Relaxed structures from a DFT study of Zn substituting for Al at the Σ5 (310)[001] symmetric tilt grain boundary in CsCl-type NiAl

They can include metastable forms and reference structures, such as a clean host or a free molecule. Learned potentials proposed many of the starting structures, and made any amorphous part.

A periodic cell (Al83Ni84Zn), relaxed in r2SCAN with the first 24 atoms held:
168
Lattice="8.5913 0 0 0 9.056 0 0 0 26.1439" pbc="T T T"
Ni 0 1.01 0
Ni 2.864 1.01 0
Ni 5.728 1.01 0
Al 1.432 5.395 0
Al 4.296 5.395 0
Al 7.159 5.395 0
Ni 0 7.196 1.179
Ni 2.864 7.196 1.179
Ni 5.728 7.196 1.179
Al 1.432 2.71 1.275
Al 4.296 2.71 1.275
Al 7.159 2.71 1.275
Al 1.432 0.002 1.853
Al 4.296 0.002 1.853
Al 7.159 0.002 1.853
Al 1.432 0.002 24.291
Al 4.296 0.002 24.291
Al 7.159 0.002 24.291
Al 1.432 2.71 24.869
Al 4.296 2.71 24.869
Al 7.159 2.71 24.869
Ni 0 7.196 24.965
Ni 2.864 7.196 24.965
Ni 5.728 7.196 24.965
Ni 0 4.57 2.01
Ni 2.864 4.571 2.01
Ni 5.728 4.571 2.01
Al 1.432 6.341 2.916
Al 4.296 6.341 2.916
Al 7.16 6.341 2.917
Ni 0 1.768 2.969
Ni 2.864 1.768 2.969
Ni 5.728 1.768 2.969
Ni 0.001 8.174 3.738
Ni 2.865 8.174 3.738
Ni 5.729 8.173 3.739
Al 1.433 3.62 3.854
Al 4.296 3.62 3.854
Al 7.16 3.62 3.854
Al 1.433 0.891 4.739
Al 4.296 0.891 4.74
Al 7.16 0.891 4.74
Ni 0.002 5.439 4.731
Ni 2.865 5.439 4.731
Ni 5.729 5.44 4.73
Al 1.433 7.265 5.593
Al 4.296 7.265 5.593
Al 7.162 7.265 5.593
Ni 0.003 2.696 5.681
Ni 2.864 2.696 5.681
Ni 5.729 2.696 5.681
Ni 0.003 -0.001 6.537
Ni 2.865 -0.001 6.537
Ni 5.729 -0.001 6.537
Al 1.434 4.526 6.544
Al 4.296 4.524 6.541
Al 7.162 4.524 6.541
Ni 0.005 6.352 7.401
Ni 2.862 6.352 7.401
Ni 5.729 6.352 7.396
Al 1.434 1.786 7.486
Al 4.295 1.787 7.486
Al 7.163 1.787 7.485
Ni 5.729 3.61 8.349
Al 1.435 8.16 8.334
Al 4.301 8.163 8.33
Al 7.16 8.163 8.33
Ni 0.007 3.612 8.352
Ni 2.861 3.612 8.352
Al 4.297 5.428 9.226
Al 7.163 5.428 9.226
Ni 0.007 0.877 9.339
Ni 2.861 0.877 9.339
Ni 5.73 0.881 9.336
Al 1.435 5.436 9.261
Ni 2.889 7.295 10.08
Ni 5.731 7.281 10.104
Ni 8.573 7.295 10.079
Al 1.435 2.713 10.169
Al 4.298 2.709 10.164
Al 7.163 2.709 10.164
Ni 2.892 4.462 11.077
Ni 5.731 4.484 11.071
Ni 8.571 4.462 11.077
Al 1.435 9.02 11.23
Al 4.299 9.047 11.213
Al 7.162 9.047 11.213
Zn 1.435 6.35 11.81
Al 4.284 6.348 11.797
Al 7.179 6.348 11.797
Ni 0.005 1.841 11.899
Ni 2.864 1.841 11.899
Ni 5.73 1.848 11.898
Al 1.436 3.651 13.066
Al 4.301 3.655 13.075
Al 7.163 3.655 13.075
Ni 5.731 8.046 13.067
Ni 2.902 8.069 13.093
Ni 8.56 8.069 13.094
Ni 0.004 1.861 14.255
Ni 2.869 1.861 14.255
Ni 5.732 1.866 14.258
Al 1.437 6.347 14.29
Al 4.307 6.348 14.344
Al 7.157 6.348 14.344
Al 4.305 0.001 14.93
Al 7.159 0.001 14.93
Al 1.436 9.055 14.918
Ni 0.009 4.492 15.068
Ni 2.864 4.492 15.068
Ni 5.732 4.487 15.083
Al 1.436 2.72 15.984
Al 4.297 2.72 15.988
Al 7.166 2.72 15.988
Ni 0.013 7.286 16.02
Ni 2.86 7.286 16.021
Ni 5.732 7.285 16.045
Ni 0.006 0.883 16.808
Ni 2.865 0.883 16.808
Ni 5.731 0.883 16.811
Al 1.435 5.439 16.909
Al 4.296 5.436 16.92
Al 7.166 5.436 16.92
Ni 0.006 3.621 17.799
Ni 2.864 3.621 17.799
Ni 5.731 3.619 17.798
Al 1.435 8.162 17.802
Al 4.294 8.164 17.803
Al 7.168 8.164 17.803
Al 1.435 1.791 18.66
Al 4.297 1.791 18.66
Al 7.163 1.791 18.66
Ni 0.005 6.358 18.746
Ni 2.864 6.358 18.746
Ni 5.73 6.36 18.746
Ni 0.003 0 19.601
Ni 2.865 0 19.601
Ni 5.73 0.001 19.599
Al 1.434 4.531 19.607
Al 4.298 4.531 19.607
Al 7.162 4.531 19.607
Ni 0.002 2.7 20.464
Ni 2.865 2.7 20.464
Ni 5.729 2.7 20.462
Al 1.433 7.269 20.551
Al 4.297 7.269 20.55
Al 7.162 7.269 20.55
Al 1.433 0.892 21.402
Al 4.297 0.892 21.401
Al 7.16 0.892 21.401
Ni 0.001 5.442 21.418
Ni 2.865 5.442 21.418
Ni 5.729 5.444 21.416
Al 1.433 3.622 22.291
Al 4.297 3.622 22.291
Al 7.16 3.622 22.291
Ni 0.001 8.176 22.405
Ni 2.865 8.176 22.405
Ni 5.728 8.176 22.405
Ni 0 1.769 23.173
Ni 2.864 1.769 23.173
Ni 5.728 1.769 23.173
Al 1.432 6.343 23.229
Al 4.296 6.343 23.229
Al 7.16 6.343 23.228
Ni 0 4.572 24.134
Ni 2.864 4.572 24.134
Ni 5.728 4.572 24.134

A periodic cell (Al83Ni84Zn), relaxed in r2SCAN with the first 24 atoms held:
168
Lattice="8.5913 0 0 0 9.056 0 0 0 26.1439" pbc="T T T"
Ni 0 1.01 0
Ni 2.864 1.01 0
Ni 5.728 1.01 0
Al 1.432 5.395 0
Al 4.296 5.395 0
Al 7.159 5.395 0
Ni 0 7.196 1.179
Ni 2.864 7.196 1.179
Ni 5.728 7.196 1.179
Al 1.432 2.71 1.275
Al 4.296 2.71 1.275
Al 7.159 2.71 1.275
Al 1.432 0.002 1.853
Al 4.296 0.002 1.853
Al 7.159 0.002 1.853
Al 1.432 0.002 24.291
Al 4.296 0.002 24.291
Al 7.159 0.002 24.291
Al 1.432 2.71 24.869
Al 4.296 2.71 24.869
Al 7.159 2.71 24.869
Ni 0 7.196 24.965
Ni 2.864 7.196 24.965
Ni 5.728 7.196 24.965
Ni 0 4.571 2.009
Ni 2.864 4.571 2.009
Ni 5.728 4.571 2.01
Al 1.432 6.341 2.915
Al 4.296 6.341 2.914
Al 7.16 6.341 2.915
Ni 0 1.768 2.968
Ni 2.864 1.768 2.968
Ni 5.727 1.768 2.968
Ni 0.001 8.175 3.737
Ni 2.864 8.175 3.737
Ni 5.729 8.175 3.736
Al 1.433 3.621 3.852
Al 4.296 3.621 3.852
Al 7.16 3.621 3.853
Al 1.432 0.892 4.739
Al 4.295 0.891 4.739
Al 7.161 0.892 4.739
Ni 0.001 5.441 4.727
Ni 2.865 5.441 4.727
Ni 5.729 5.441 4.726
Al 1.433 7.268 5.591
Al 4.297 7.268 5.589
Al 7.161 7.268 5.589
Ni 0.002 2.697 5.679
Ni 2.866 2.697 5.679
Ni 5.729 2.695 5.681
Ni 0.003 0 6.539
Ni 2.864 0 6.538
Ni 5.729 0.001 6.534
Al 1.434 4.527 6.537
Al 4.297 4.526 6.537
Al 7.161 4.526 6.537
Ni 0.001 6.358 7.393
Ni 2.866 6.358 7.393
Ni 5.729 6.357 7.39
Al 1.434 1.788 7.483
Al 4.297 1.787 7.486
Al 7.161 1.787 7.486
Ni 0.003 3.612 8.346
Ni 2.865 3.612 8.347
Ni 5.729 3.614 8.348
Al 1.435 8.162 8.339
Al 4.303 8.165 8.329
Al 7.158 8.165 8.329
Al 1.435 5.433 9.22
Al 4.301 5.432 9.221
Al 7.159 5.432 9.22
Ni 2.871 0.883 9.326
Ni 5.73 0.88 9.342
Ni 8.587 0.884 9.325
Ni 2.889 7.269 10.086
Ni 5.732 7.292 10.106
Ni 8.573 7.267 10.084
Al 1.435 2.708 10.162
Al 4.298 2.717 10.162
Al 7.162 2.717 10.161
Ni 0.01 4.495 11.065
Ni 2.861 4.495 11.064
Ni 5.731 4.486 11.068
Zn 1.433 9.035 11.239
Al 4.283 9.051 11.222
Al 7.178 9.051 11.222
Al 4.301 6.347 11.8
Al 7.162 6.347 11.8
Al 1.435 6.378 11.789
Ni 5.731 1.85 11.894
Ni 2.876 1.879 11.896
Ni 8.584 1.88 11.895
Al 1.436 3.658 13.072
Al 4.299 3.653 13.069
Al 7.165 3.653 13.07
Ni 2.898 8.028 13.104
Ni 8.566 8.029 13.107
Ni 5.732 8.053 13.07
Ni 0.005 1.85 14.254
Ni 2.867 1.851 14.255
Ni 5.731 1.854 14.253
Al 1.437 6.338 14.343
Al 4.303 6.341 14.351
Al 7.162 6.341 14.351
Al 1.437 9.048 14.928
Al 4.303 9.049 14.935
Al 7.16 9.049 14.936
Ni 0.005 4.477 15.08
Ni 2.867 4.478 15.08
Ni 5.732 4.48 15.08
Al 1.436 2.709 15.988
Al 4.3 2.709 15.988
Al 7.164 2.709 15.988
Ni 0.006 7.282 16.041
Ni 2.867 7.281 16.042
Ni 5.731 7.278 16.051
Ni 0.005 0.877 16.815
Ni 2.867 0.877 16.814
Ni 5.731 0.877 16.815
Al 1.435 5.429 16.924
Al 4.298 5.428 16.926
Al 7.164 5.429 16.926
Ni 0.003 3.611 17.8
Ni 2.867 3.611 17.8
Ni 5.731 3.61 17.8
Al 1.435 8.159 17.812
Al 4.298 8.159 17.814
Al 7.164 8.159 17.813
Al 1.435 1.786 18.665
Al 4.298 1.785 18.664
Al 7.162 1.785 18.664
Ni 0.003 6.354 18.752
Ni 2.866 6.354 18.752
Ni 5.73 6.354 18.753
Al 1.434 4.525 19.609
Al 4.298 4.525 19.609
Al 7.162 4.525 19.609
Ni 0.003 9.053 19.609
Ni 2.865 9.053 19.61
Ni 5.73 9.053 19.609
Ni 0.002 2.696 20.466
Ni 2.866 2.696 20.466
Ni 5.73 2.696 20.466
Al 1.433 7.265 20.555
Al 4.297 7.265 20.555
Al 7.162 7.265 20.555
Al 1.433 0.89 21.407
Al 4.297 0.89 21.406
Al 7.161 0.89 21.406
Ni 0.002 5.439 21.419
Ni 2.865 5.439 21.419
Ni 5.729 5.44 21.418
Al 1.433 3.62 22.293
Al 4.297 3.62 22.293
Al 7.161 3.62 22.293
Ni 0.001 8.174 22.407
Ni 2.864 8.174 22.407
Ni 5.728 8.174 22.407
Ni 0 1.768 23.175
Ni 2.864 1.768 23.175
Ni 5.728 1.769 23.175
Al 1.432 6.341 23.23
Al 4.296 6.341 23.23
Al 7.16 6.341 23.23
Ni 0 4.571 24.136
Ni 2.864 4.571 24.135
Ni 5.728 4.571 24.135

A periodic cell (Al83Ni84Zn), relaxed in r2SCAN with the first 24 atoms held:
168
Lattice="8.5913 0 0 0 9.056 0 0 0 26.1439" pbc="T T T"
Ni 0 1.01 0
Ni 2.864 1.01 0
Ni 5.728 1.01 0
Al 1.432 5.395 0
Al 4.296 5.395 0
Al 7.159 5.395 0
Ni 0 7.196 1.179
Ni 2.864 7.196 1.179
Ni 5.728 7.196 1.179
Al 1.432 2.71 1.275
Al 4.296 2.71 1.275
Al 7.159 2.71 1.275
Al 1.432 0.002 1.853
Al 4.296 0.002 1.853
Al 7.159 0.002 1.853
Al 1.432 0.002 24.291
Al 4.296 0.002 24.291
Al 7.159 0.002 24.291
Al 1.432 2.71 24.869
Al 4.296 2.71 24.869
Al 7.159 2.71 24.869
Ni 0 7.196 24.965
Ni 2.864 7.196 24.965
Ni 5.728 7.196 24.965
Ni 0 4.571 2.009
Ni 2.864 4.571 2.009
Ni 5.727 4.571 2.009
Al 1.432 6.341 2.914
Al 4.296 6.341 2.915
Al 7.16 6.341 2.915
Ni 0 1.768 2.969
Ni 2.864 1.768 2.969
Ni 5.727 1.768 2.969
Ni 0.001 8.175 3.737
Ni 2.865 8.175 3.737
Ni 5.729 8.175 3.737
Al 1.433 3.621 3.853
Al 4.296 3.621 3.853
Al 7.16 3.621 3.853
Al 1.432 0.892 4.74
Al 4.296 0.891 4.74
Al 7.16 0.891 4.74
Ni 0.002 5.441 4.726
Ni 2.865 5.441 4.726
Ni 5.729 5.441 4.727
Al 1.433 7.268 5.59
Al 4.297 7.268 5.59
Al 7.161 7.268 5.59
Ni 0.002 2.698 5.681
Ni 2.865 2.697 5.681
Ni 5.729 2.697 5.68
Ni 0.003 -0.001 6.538
Ni 2.864 -0.001 6.538
Ni 5.729 -0.001 6.538
Al 1.433 4.528 6.537
Al 4.297 4.528 6.537
Al 7.161 4.528 6.537
Ni 0.002 6.358 7.394
Ni 2.865 6.358 7.394
Ni 5.729 6.359 7.394
Al 1.434 1.788 7.486
Al 4.297 1.787 7.484
Al 7.162 1.787 7.484
Ni 0.002 3.612 8.347
Ni 2.866 3.612 8.347
Ni 5.729 3.612 8.344
Al 1.435 8.162 8.336
Al 4.296 8.164 8.335
Al 7.164 8.164 8.335
Al 1.435 5.433 9.223
Al 4.301 5.436 9.219
Al 7.159 5.436 9.219
Ni 0.006 0.88 9.336
Ni 2.862 0.88 9.336
Ni 5.729 0.88 9.336
Ni 0.004 7.287 10.109
Ni 2.866 7.288 10.109
Ni 5.731 7.295 10.105
Al 1.435 2.722 10.175
Al 4.299 2.711 10.159
Al 7.162 2.71 10.158
Ni 2.893 4.496 11.041
Ni 8.568 4.496 11.041
Ni 5.731 4.483 11.065
Al 4.296 0.001 11.222
Al 7.165 0.001 11.222
Al 1.435 9.053 11.227
Al 1.436 6.331 11.799
Al 4.303 6.348 11.799
Al 7.159 6.348 11.8
Ni 2.875 1.853 11.896
Ni 5.731 1.862 11.896
Ni 8.586 1.852 11.897
Zn 1.435 3.701 13.073
Al 4.286 3.661 13.073
Al 7.178 3.661 13.073
Ni 0.005 8.038 13.074
Ni 2.866 8.037 13.074
Ni 5.731 8.048 13.074
Ni 2.877 1.846 14.249
Ni 8.588 1.846 14.25
Ni 5.732 1.856 14.25
Al 1.437 6.328 14.349
Al 4.304 6.345 14.348
Al 7.161 6.345 14.348
Al 1.436 9.049 14.923
Al 4.297 9.053 14.928
Al 7.166 9.053 14.928
Ni 2.895 4.493 15.107
Ni 5.732 4.479 15.081
Ni 8.569 4.492 15.106
Al 1.436 2.718 15.971
Al 4.3 2.706 15.987
Al 7.163 2.706 15.987
Ni 0.005 7.282 16.041
Ni 2.867 7.281 16.041
Ni 5.732 7.29 16.045
Ni 0.008 0.877 16.812
Ni 2.863 0.876 16.812
Ni 5.731 0.877 16.812
Al 1.435 5.429 16.924
Al 4.302 5.432 16.928
Al 7.16 5.432 16.928
Ni 0.003 3.609 17.799
Ni 2.867 3.609 17.8
Ni 5.731 3.608 17.802
Al 1.435 8.158 17.811
Al 4.297 8.161 17.812
Al 7.165 8.161 17.812
Al 1.435 1.786 18.66
Al 4.298 1.784 18.662
Al 7.163 1.784 18.662
Ni 0.003 6.355 18.753
Ni 2.866 6.355 18.753
Ni 5.73 6.356 18.753
Al 1.434 4.525 19.608
Al 4.298 4.525 19.609
Al 7.162 4.525 19.608
Ni 0.003 9.053 19.608
Ni 2.865 9.053 19.608
Ni 5.73 9.053 19.609
Ni 0.002 2.696 20.463
Ni 2.866 2.696 20.463
Ni 5.73 2.695 20.465
Al 1.434 7.266 20.556
Al 4.297 7.266 20.555
Al 7.161 7.266 20.555
Al 1.433 0.891 21.406
Al 4.297 0.891 21.405
Al 7.161 0.891 21.405
Ni 0.002 5.44 21.418
Ni 2.865 5.44 21.418
Ni 5.729 5.44 21.417
Al 1.433 3.62 22.291
Al 4.297 3.62 22.291
Al 7.161 3.62 22.292
Ni 0.001 8.174 22.407
Ni 2.865 8.174 22.407
Ni 5.728 8.174 22.407
Ni 0 1.769 23.175
Ni 2.864 1.769 23.175
Ni 5.728 1.769 23.174
Al 1.432 6.341 23.23
Al 4.296 6.341 23.23
Al 7.16 6.341 23.23
Ni 0 4.571 24.135
Ni 2.864 4.571 24.135
Ni 5.728 4.571 24.135

A periodic cell (Al83Ni84Zn), relaxed in r2SCAN with the first 24 atoms held:
168
Lattice="8.5913 0 0 0 9.056 0 0 0 26.1439" pbc="T T T"
Ni 0 1.01 0
Ni 2.864 1.01 0
Ni 5.728 1.01 0
Al 1.432 5.395 0
Al 4.296 5.395 0
Al 7.159 5.395 0
Ni 0 7.196 1.179
Ni 2.864 7.196 1.179
Ni 5.728 7.196 1.179
Al 1.432 2.71 1.275
Al 4.296 2.71 1.275
Al 7.159 2.71 1.275
Al 1.432 0.002 1.853
Al 4.296 0.002 1.853
Al 7.159 0.002 1.853
Al 1.432 0.002 24.291
Al 4.296 0.002 24.291
Al 7.159 0.002 24.291
Al 1.432 2.71 24.869
Al 4.296 2.71 24.869
Al 7.159 2.71 24.869
Ni 0 7.196 24.965
Ni 2.864 7.196 24.965
Ni 5.728 7.196 24.965
Ni 0 4.571 2.009
Ni 2.864 4.571 2.009
Ni 5.728 4.571 2.009
Al 1.432 6.342 2.914
Al 4.296 6.342 2.914
Al 7.16 6.342 2.914
Ni 0 1.768 2.971
Ni 2.863 1.768 2.971
Ni 5.727 1.767 2.969
Ni 0.002 8.175 3.737
Ni 2.864 8.175 3.737
Ni 5.729 8.175 3.737
Al 1.433 3.621 3.852
Al 4.296 3.621 3.852
Al 7.161 3.621 3.852
Al 1.433 0.891 4.744
Al 4.295 0.89 4.741
Al 7.161 0.89 4.741
Ni 0.001 5.444 4.724
Ni 2.866 5.444 4.724
Ni 5.729 5.444 4.724
Al 1.433 7.268 5.593
Al 4.295 7.269 5.591
Al 7.163 7.269 5.591
Ni 0.002 2.698 5.681
Ni 2.865 2.698 5.681
Ni 5.729 2.695 5.677
Ni 0.004 0.001 6.546
Ni 2.863 0.001 6.547
Al 1.434 4.53 6.532
Al 4.301 4.53 6.532
Al 7.157 4.53 6.532
Ni 5.729 9.053 6.537
Ni 0.001 6.353 7.397
Ni 2.866 6.354 7.398
Ni 5.729 6.362 7.394
Al 1.434 1.794 7.494
Al 4.3 1.786 7.483
Al 7.159 1.786 7.483
Ni 2.888 3.628 8.319
Ni 5.729 3.612 8.348
Ni 8.57 3.628 8.319
Al 1.435 8.157 8.337
Al 4.3 8.162 8.338
Al 7.161 8.162 8.338
Al 1.435 5.42 9.225
Al 4.301 5.434 9.223
Al 7.159 5.434 9.223
Ni 2.878 0.862 9.328
Ni 5.73 0.881 9.341
Ni 8.582 0.862 9.328
Zn 1.435 2.725 10.117
Ni 0.005 7.28 10.107
Ni 2.866 7.28 10.108
Ni 5.731 7.288 10.112
Al 4.288 2.712 10.156
Al 7.173 2.712 10.156
Ni 2.876 4.491 11.075
Ni 5.731 4.477 11.064
Ni 8.586 4.491 11.076
Al 1.435 9.053 11.215
Al 4.296 9.055 11.227
Al 7.165 9.054 11.227
Al 1.436 6.342 11.801
Al 4.299 6.34 11.801
Al 7.164 6.34 11.801
Ni 0.011 1.859 11.893
Ni 2.859 1.859 11.894
Ni 5.731 1.862 11.89
Al 1.437 3.659 13.076
Al 4.3 3.652 13.074
Al 7.165 3.653 13.074
Ni 0.006 8.04 13.075
Ni 2.866 8.04 13.075
Ni 5.731 8.037 13.073
Ni 0.002 1.85 14.25
Ni 2.871 1.85 14.25
Ni 5.732 1.852 14.253
Al 1.437 6.34 14.351
Al 4.3 6.34 14.351
Al 7.165 6.34 14.351
Al 1.436 9.048 14.928
Al 4.301 9.046 14.929
Al 7.163 9.046 14.929
Ni 0.005 4.479 15.085
Ni 2.868 4.479 15.085
Ni 5.732 4.479 15.084
Al 1.436 2.707 15.984
Al 4.3 2.708 15.987
Al 7.164 2.708 15.987
Ni 0.005 7.281 16.046
Ni 2.868 7.281 16.046
Ni 5.732 7.28 16.046
Ni 0.004 0.876 16.811
Ni 2.868 0.876 16.811
Ni 5.731 0.875 16.811
Al 1.435 5.429 16.927
Al 4.299 5.429 16.927
Al 7.163 5.429 16.927
Ni 0.004 3.609 17.799
Ni 2.867 3.609 17.799
Ni 5.731 3.609 17.8
Al 1.435 8.159 17.813
Al 4.299 8.159 17.814
Al 7.163 8.159 17.814
Al 1.435 1.784 18.662
Al 4.299 1.784 18.663
Al 7.162 1.784 18.663
Ni 0.003 6.354 18.754
Ni 2.866 6.354 18.754
Ni 5.73 6.353 18.754
Al 1.434 4.524 19.609
Al 4.298 4.524 19.609
Al 7.162 4.524 19.609
Ni 0.003 9.053 19.61
Ni 2.866 9.053 19.61
Ni 5.73 9.052 19.61
Ni 0.002 2.695 20.465
Ni 2.866 2.695 20.465
Ni 5.73 2.695 20.465
Al 1.434 7.265 20.556
Al 4.297 7.265 20.556
Al 7.161 7.265 20.556
Al 1.433 0.89 21.406
Al 4.297 0.89 21.406
Al 7.161 0.89 21.406
Ni 0.002 5.439 21.418
Ni 2.865 5.439 21.418
Ni 5.729 5.439 21.418
Al 1.433 3.62 22.292
Al 4.297 3.62 22.292
Al 7.161 3.62 22.292
Ni 0.001 8.174 22.408
Ni 2.865 8.174 22.408
Ni 5.728 8.174 22.407
Ni 0 1.768 23.175
Ni 2.864 1.768 23.175
Ni 5.728 1.768 23.175
Al 1.432 6.34 23.23
Al 4.296 6.34 23.23
Al 7.16 6.34 23.23
Ni 0 4.571 24.135
Ni 2.864 4.571 24.135
Ni 5.728 4.571 24.135

A slab (Al83Ni84Zn, net moment 1.6 μB), relaxed in r2SCAN with the first 24 atoms held:
168
Lattice="8.5913 0 0 0 9.056 0 0 0 38.56" pbc="T T F"
Al 1.433 8.987 15.665
Al 4.297 8.987 15.665
Al 7.16 8.987 15.665
Al 1.433 2.622 16.239
Al 4.297 2.622 16.239
Al 7.16 2.622 16.239
Ni 0.001 7.125 16.329
Ni 2.865 7.125 16.329
Ni 5.728 7.125 16.329
Ni 0.001 0.925 17.533
Ni 2.865 0.925 17.533
Ni 5.728 0.925 17.533
Al 1.433 5.325 17.505
Al 4.297 5.325 17.505
Al 7.16 5.325 17.505
Ni 0.001 7.131 18.692
Ni 2.865 7.131 18.692
Ni 5.728 7.131 18.692
Al 1.433 2.632 18.786
Al 4.297 2.632 18.786
Al 7.16 2.632 18.786
Al 1.433 8.985 19.389
Al 4.297 8.985 19.389
Al 7.16 8.985 19.389
Al 4.287 8.829 6.511
Al 7.172 8.829 6.512
Zn 1.434 8.86 6.492
Ni 0.005 4.571 6.637
Ni 2.862 4.571 6.637
Ni 5.729 4.574 6.638
Al 1.434 2.717 7.249
Al 4.299 2.723 7.242
Al 7.16 2.724 7.242
Ni 2.876 7.132 7.42
Ni 5.73 7.141 7.396
Ni 8.584 7.132 7.419
Ni 2.885 0.887 8.146
Ni 5.729 0.879 8.132
Ni 8.575 0.887 8.147
Al 1.434 5.374 8.331
Al 4.298 5.377 8.332
Al 7.161 5.377 8.332
Ni 2.869 3.507 9.202
Ni 5.729 3.509 9.205
Ni 8.59 3.507 9.202
Al 1.434 8.086 9.156
Al 4.304 8.081 9.171
Al 7.156 8.081 9.171
Al 1.434 1.699 10.018
Al 4.3 1.697 10.022
Al 7.159 1.697 10.022
Ni 0.003 6.288 10.141
Ni 2.865 6.288 10.14
Ni 5.729 6.284 10.15
Al 1.434 4.439 10.98
Al 4.297 4.439 10.983
Al 7.162 4.439 10.983
Ni 0.004 8.964 10.984
Ni 2.864 8.964 10.984
Ni 5.729 8.959 11.003
Ni 0.003 2.602 11.844
Ni 2.865 2.603 11.845
Ni 5.73 2.601 11.846
Al 1.434 7.184 11.933
Al 4.294 7.182 11.935
Al 7.164 7.182 11.935
Al 1.433 0.805 12.774
Al 4.294 0.806 12.777
Al 7.164 0.806 12.777
Ni 0.003 5.356 12.791
Ni 2.864 5.356 12.791
Ni 5.729 5.356 12.794
Al 1.434 3.541 13.663
Al 4.297 3.542 13.663
Al 7.162 3.542 13.663
Ni 0.003 8.097 13.78
Ni 2.865 8.097 13.78
Ni 5.729 8.097 13.774
Ni 0.002 1.693 14.533
Ni 2.864 1.694 14.532
Ni 5.729 1.694 14.531
Al 1.433 6.258 14.603
Al 4.296 6.258 14.603
Al 7.162 6.259 14.603
Ni 0.001 4.486 15.506
Ni 2.865 4.486 15.506
Ni 5.729 4.487 15.504
Ni 0.002 4.506 19.499
Ni 2.865 4.506 19.499
Ni 5.729 4.506 19.5
Al 1.433 6.27 20.427
Al 4.297 6.27 20.427
Al 7.161 6.27 20.427
Ni 0.001 1.699 20.488
Ni 2.865 1.699 20.488
Ni 5.729 1.698 20.487
Al 1.433 3.563 21.346
Al 4.297 3.563 21.346
Al 7.161 3.563 21.346
Ni 0.002 8.091 21.275
Ni 2.865 8.091 21.275
Ni 5.729 8.09 21.275
Ni 0.002 5.371 22.235
Ni 2.866 5.371 22.235
Ni 5.73 5.371 22.235
Al 1.433 0.814 22.254
Al 4.297 0.814 22.254
Al 7.161 0.814 22.254
Ni 0.002 2.644 23.149
Ni 2.866 2.644 23.149
Ni 5.73 2.644 23.149
Al 1.434 7.18 23.131
Al 4.298 7.18 23.131
Al 7.162 7.18 23.131
Al 1.434 4.463 24.049
Al 4.298 4.463 24.049
Al 7.162 4.463 24.049
Ni 0.003 8.975 24.059
Ni 2.866 8.975 24.059
Ni 5.73 8.975 24.059
Al 1.435 1.743 24.945
Al 4.299 1.743 24.945
Al 7.162 1.743 24.945
Ni 0.003 6.265 24.961
Ni 2.867 6.265 24.961
Ni 5.73 6.265 24.961
Ni 0.003 3.556 25.851
Ni 2.867 3.556 25.851
Ni 5.731 3.556 25.851
Al 1.435 8.072 25.861
Al 4.299 8.072 25.861
Al 7.163 8.072 25.861
Ni 0.003 0.859 26.746
Ni 2.867 0.859 26.746
Ni 5.731 0.859 26.746
Al 1.435 5.347 26.796
Al 4.299 5.347 26.796
Al 7.163 5.347 26.796
Al 1.436 2.677 27.666
Al 4.299 2.677 27.666
Al 7.163 2.677 27.666
Ni 0.004 7.143 27.661
Ni 2.867 7.143 27.661
Ni 5.731 7.143 27.661
Al 1.436 8.982 28.52
Al 4.299 8.982 28.52
Al 7.163 8.982 28.52
Ni 0.004 4.466 28.676
Ni 2.868 4.466 28.676
Ni 5.731 4.466 28.676
Ni 0.004 1.724 29.398
Ni 2.867 1.724 29.398
Ni 5.731 1.724 29.398
Al 1.436 6.288 29.569
Al 4.3 6.288 29.569
Al 7.163 6.288 29.569
Ni 0.004 8.128 30.229
Ni 2.868 8.128 30.229
Ni 5.731 8.128 30.229
Al 1.436 3.506 30.442
Al 4.3 3.506 30.442
Al 7.163 3.506 30.442
Al 1.436 0.707 31.291
Al 4.3 0.707 31.291
Al 7.164 0.707 31.291
Ni 0.004 2.457 32.029
Ni 2.868 2.457 32.029
Ni 5.732 2.457 32.029
